Relaxed structures from a DFT study of gaseous MoCp(NH2); name: amido(cyclopentadienyl)molybdenum

They can include metastable forms and fragments. An ion may have rearranged or come apart. Learned potentials proposed many of the starting structures.

The neutral form of MoCp(NH2) (5 C, 7 H, 1 Mo and 1 N atoms, triplet), relaxed in ωB97X-D3(BJ):
14
pbc="F F F"
Mo -0.431 0.682 0.322
C -0.429 -1.47 -0.168
C 0.087 -0.661 -1.257
C 1.327 -0.068 -0.792
C 1.552 -0.519 0.542
C 0.488 -1.368 0.921
H -1.321 -2.094 -0.194
H -0.306 -0.621 -2.272
H 1.998 0.562 -1.375
H 2.379 -0.216 1.185
H 0.364 -1.826 1.903
N -1.666 2.219 0.346
H -2.255 2.628 -0.366
H -1.788 2.751 1.204

The cation of MoCp(NH2) (5 C, 7 H, 1 Mo and 1 N atoms, charge +1, quartet), relaxed in ωB97X-D3(BJ):
14
pbc="F F F"
Mo -0.265 0.866 0.35
C -0.472 -1.328 -0.122
C 0.113 -0.676 -1.256
C 1.404 -0.21 -0.873
C 1.615 -0.568 0.485
C 0.465 -1.259 0.951
H -1.452 -1.808 -0.091
H -0.343 -0.571 -2.242
H 2.102 0.334 -1.511
H 2.502 -0.333 1.077
H 0.317 -1.659 1.956
N -1.715 2.123 0.396
H -2.639 2.085 -0.023
H -1.634 3.004 0.903

The anion of MoCp(NH2) (5 C, 7 H, 1 Mo and 1 N atoms, charge -1, doublet), relaxed in ωB97X-D3(BJ):
14
pbc="F F F"
Mo -0.473 0.7 0.243
C -0.43 -1.478 -0.175
C 0.112 -0.694 -1.274
C 1.338 -0.073 -0.799
C 1.532 -0.493 0.552
C 0.468 -1.339 0.929
H -1.293 -2.144 -0.212
H -0.245 -0.702 -2.306
H 2.04 0.518 -1.388
H 2.334 -0.159 1.212
H 0.324 -1.764 1.924
N -1.717 2.23 0.252
H -2.394 2.837 -0.181
H -1.596 2.561 1.224
